Relaxed structures: P21/m Ta2Se3(10-1) on P42/mnm TaO2(100)

4 cells of Ta2Se3(10-1) on 10 of TaO2(100), with [101] along [010]; the film is strained by +4.5% and −0.2% in the plane and −1.2% along its normal. The learned potential PET-MAD placed the film on the substrate, for up to three pairs of terminations. DFT then relaxed up to 6 Å on each side of the interface, with the rest of the substrate held and the rest of the film rigid, and the same atoms of each slab alone.

The interface (100 O, 48 Se and 82 Ta atoms), relaxed in r2SCAN+rVV10:
230
Lattice="0 9.896 0 -14.267 0 0 0 0 38.4" pbc="T T F"
O -12.837 0.385 7.574
O -9.983 0.385 7.574
O -7.13 0.385 7.574
O -4.277 0.385 7.574
O -1.423 0.385 7.574
O -12.837 5.333 7.574
O -9.983 5.333 7.574
O -7.13 5.333 7.574
O -4.277 5.333 7.574
O -1.423 5.333 7.574
Ta -14.262 4.895 8.81
Ta -11.409 4.895 8.81
Ta -8.555 4.895 8.81
Ta -5.702 4.895 8.81
Ta -2.848 4.895 8.81
Ta -14.262 9.843 8.81
Ta -11.409 9.843 8.81
Ta -8.555 9.843 8.81
Ta -5.702 9.843 8.81
Ta -2.848 9.843 8.81
O -12.838 3.616 9.503
O -9.984 3.616 9.503
O -7.131 3.616 9.503
O -4.277 3.616 9.503
O -1.424 3.616 9.503
O -12.838 8.564 9.503
O -9.984 8.564 9.503
O -7.131 8.564 9.503
O -4.277 8.564 9.503
O -1.424 8.564 9.503
O -11.418 1.283 10.161
O -8.565 1.283 10.161
O -5.711 1.283 10.161
O -2.858 1.283 10.161
O -0.004 1.283 10.161
O -11.418 6.231 10.161
O -8.565 6.231 10.161
O -5.711 6.231 10.161
O -2.858 6.231 10.161
O -0.004 6.231 10.161
Ta -12.841 2.454 11.187
Ta -9.988 2.454 11.187
Ta -7.134 2.454 11.187
Ta -4.281 2.454 11.187
Ta -1.427 2.454 11.187
Ta -12.841 7.402 11.187
Ta -9.988 7.402 11.187
Ta -7.134 7.402 11.187
Ta -4.281 7.402 11.187
Ta -1.427 7.402 11.187
O -11.418 3.616 12.156
O -8.564 3.616 12.156
O -5.711 3.616 12.156
O -2.858 3.616 12.156
O -0.004 3.616 12.156
O -11.418 8.564 12.156
O -8.564 8.564 12.156
O -5.711 8.564 12.156
O -2.858 8.564 12.156
O -0.004 8.564 12.156
O -12.843 1.103 12.607
O -9.989 1.103 12.607
O -7.136 1.103 12.607
O -4.283 1.103 12.607
O -1.429 1.103 12.607
O -12.843 6.051 12.607
O -9.989 6.051 12.607
O -7.136 6.051 12.607
O -4.283 6.051 12.607
O -1.429 6.051 12.607
Ta -11.414 0 13.652
Ta -8.56 0 13.652
Ta -5.707 0 13.652
Ta -2.853 0 13.652
Ta 0 0 13.652
Ta -11.414 4.948 13.652
Ta -8.56 4.948 13.652
Ta -5.707 4.948 13.652
Ta -2.853 4.948 13.652
Ta 0 4.948 13.652
O -4.268 8.623 14.48
O -12.835 8.812 14.628
O -9.985 8.793 14.618
O -7.16 8.785 14.621
O -12.843 3.837 14.7
O -10.028 3.813 14.661
O -7.115 3.791 14.656
O -4.26 3.79 14.694
O -1.421 8.792 14.653
O -1.419 3.801 14.751
O -5.641 1.305 15.049
O -11.484 1.375 14.997
O -14.13 6.267 15.104
O -11.408 6.308 15.143
O -8.677 6.26 15.115
O -6.013 6.324 15.13
O -2.566 6.318 15.124
O -8.583 1.366 15.219
O -2.79 1.356 15.211
O -0.028 1.351 15.183
Ta -4.291 7.085 15.659
Ta -10.164 2.43 16.143
Ta -12.848 7.505 16.113
Ta -9.96 7.493 16.145
Ta -7.401 7.482 16.109
Ta -1.16 7.453 16.085
Ta -6.981 2.443 16.166
Ta -1.378 2.444 16.18
Ta -12.795 2.493 16.213
Ta -4.401 2.509 16.179
O -2.95 8.373 16.713
O -5.653 8.5 16.725
O -8.562 3.603 16.945
O -11.406 8.815 16.952
O -11.437 3.737 17.165
O -14.197 8.713 17.173
O -8.64 8.714 17.23
O -2.807 3.543 17.303
O -5.7 3.682 17.297
O -0.073 3.663 17.28
O -4.218 6.19 17.47
O -4.093 1.179 17.677
O -7.104 6.24 17.689
O -1.435 6.221 17.681
O -1.47 1.074 17.765
O -9.785 1.343 17.833
O -9.968 6.255 17.809
O -12.808 6.429 17.825
O -13.148 1.343 17.937
O -7.254 1.283 17.861
Ta -5.709 9.895 17.965
Ta -2.886 9.551 18.137
Ta -11.453 0.32 18.163
Ta -8.55 4.893 18.293
Ta -2.856 5.013 18.51
Ta -14.207 5.091 18.545
Ta -11.52 5.092 18.559
Ta -5.561 5.158 18.567
Ta -8.534 0 18.812
Ta -0.053 9.81 18.816
O -1.575 8.674 19.155
O -6.904 9.007 19.195
O -4.359 9.081 19.167
O -9.931 4.2 19.323
O -12.702 9.19 19.372
O -10.205 9.334 19.405
O -7.187 4.438 19.488
O -1.363 4.861 19.935
O -12.703 4.813 20.004
O -4.288 4.933 20.006
Se -10.078 6.829 21.41
Se -8.29 0.331 21.483
Se -1.018 0.291 21.465
Se -2.89 7.036 21.522
Se -6.442 6.95 21.576
Se -13.646 7.048 21.625
Se -4.734 0.374 21.803
Se -11.826 0.405 21.897
Se -13.749 3.171 22.014
Se -2.9 3.157 21.968
Se -10.086 3.271 21.981
Se -6.442 3.267 22
Ta -1.204 5.052 22.242
Ta -12.026 5.03 22.278
Ta -4.593 5.061 22.279
Ta -8.238 5.051 22.371
Ta -11.508 8.148 23.133
Ta -8.527 8.237 23.093
Ta -4.488 8.218 23.165
Ta -1.219 8.304 23.176
Ta -2.67 0.911 23.37
Ta -9.787 0.979 23.415
Ta -6.791 1.075 23.416
Ta -13.902 1.003 23.474
Ta -13.656 4.132 24.403
Ta -10.027 4.129 24.413
Ta -6.504 4.141 24.43
Ta -2.902 4.13 24.37
Se -11.825 5.928 24.679
Se -4.68 5.943 24.694
Se -8.295 5.987 24.736
Se -1.152 5.985 24.669
Se -6.507 8.837 24.714
Se -13.546 8.82 24.811
Se -10.017 8.924 25.018
Se -2.895 8.872 25.009
Se -11.865 2.199 25.123
Se -4.715 2.166 25.087
Se -8.281 2.241 25.225
Se -1.183 2.197 25.195
Se -13.632 4.256 27.428
Se -10.065 4.256 27.428
Se -6.498 4.256 27.428
Se -2.931 4.256 27.428
Se -11.852 7.394 27.544
Se -8.286 7.394 27.544
Se -4.719 7.394 27.544
Se -1.152 7.394 27.544
Se -13.632 0.407 27.695
Se -10.065 0.407 27.695
Se -6.499 0.407 27.695
Se -2.932 0.407 27.695
Ta -11.848 2.28 28.041
Ta -8.282 2.28 28.041
Ta -4.715 2.28 28.041
Ta -1.148 2.28 28.041
Ta -11.849 5.466 29.177
Ta -8.283 5.466 29.177
Ta -4.716 5.466 29.177
Ta -1.149 5.466 29.177
Ta -13.636 7.962 29.273
Ta -10.069 7.962 29.273
Ta -6.502 7.962 29.273
Ta -2.936 7.962 29.273
Ta -13.629 1.248 30.04
Ta -10.062 1.248 30.04
Ta -6.496 1.248 30.04
Ta -2.929 1.248 30.04
Se -11.847 3.04 30.579
Se -8.28 3.04 30.579
Se -4.714 3.04 30.579
Se -1.147 3.04 30.579
Se -11.847 9.303 30.828
Se -8.28 9.303 30.828
Se -4.713 9.303 30.828
Se -1.147 9.303 30.828
Se -13.632 6.046 30.944
Se -10.065 6.046 30.944
Se -6.498 6.046 30.944
Se -2.932 6.046 30.944

The strained slab of P21/m Ta2Se3(10-1) alone (48 Se and 32 Ta atoms), relaxed in r2SCAN+rVV10:
80
Lattice="0 9.896 0 -14.267 0 0 0 0 23.04" pbc="T T F"
Se -11.808 0.102 6.725
Se -4.675 0.102 6.725
Se -10.033 6.801 6.842
Se -2.9 6.801 6.841
Se -13.629 6.843 6.96
Se -6.495 6.843 6.96
Se -8.231 0.223 7.064
Se -1.098 0.223 7.065
Se -13.58 3.205 7.253
Se -10.055 3.177 7.251
Se -6.446 3.205 7.254
Se -2.922 3.177 7.252
Ta -11.808 5.002 7.76
Ta -8.259 4.984 7.752
Ta -4.675 5.002 7.76
Ta -1.126 4.985 7.752
Ta -8.484 8.09 8.492
Ta -1.35 8.089 8.492
Ta -11.672 8.172 8.475
Ta -4.539 8.172 8.476
Ta -10.271 0.809 8.647
Ta -3.138 0.808 8.647
Ta -13.286 0.923 8.658
Ta -6.152 0.921 8.659
Ta -13.579 4.019 9.759
Ta -10.033 4.015 9.754
Ta -6.446 4.019 9.759
Ta -2.899 4.015 9.754
Se -8.255 5.844 10.119
Se -1.121 5.844 10.119
Se -11.796 5.869 10.125
Se -4.662 5.869 10.125
Se -13.623 8.777 10.079
Se -6.49 8.776 10.08
Se -10.059 8.806 10.325
Se -2.926 8.805 10.325
Se -8.219 2.06 10.386
Se -1.085 2.06 10.386
Se -11.787 2.077 10.479
Se -4.654 2.077 10.479
Se -13.575 4.129 12.759
Se -10.008 4.129 12.759
Se -6.441 4.129 12.759
Se -2.875 4.129 12.759
Se -11.796 7.267 12.875
Se -8.229 7.267 12.875
Se -4.662 7.267 12.875
Se -1.096 7.267 12.875
Se -13.576 0.28 13.026
Se -10.009 0.28 13.026
Se -6.442 0.28 13.026
Se -2.875 0.28 13.026
Ta -11.792 2.154 13.373
Ta -8.225 2.154 13.373
Ta -4.658 2.154 13.373
Ta -1.092 2.154 13.373
Ta -11.793 5.339 14.508
Ta -8.226 5.339 14.508
Ta -4.659 5.339 14.508
Ta -1.093 5.339 14.508
Ta -13.579 7.835 14.604
Ta -10.012 7.835 14.604
Ta -6.446 7.835 14.604
Ta -2.879 7.835 14.604
Ta -13.573 1.121 15.371
Ta -10.006 1.121 15.371
Ta -6.439 1.121 15.371
Ta -2.872 1.121 15.371
Se -11.791 2.913 15.91
Se -8.224 2.913 15.91
Se -4.657 2.913 15.91
Se -1.09 2.913 15.91
Se -11.79 9.176 16.16
Se -8.224 9.176 16.16
Se -4.657 9.176 16.16
Se -1.09 9.176 16.16
Se -13.575 5.92 16.275
Se -10.008 5.92 16.275
Se -6.442 5.92 16.275
Se -2.875 5.92 16.275
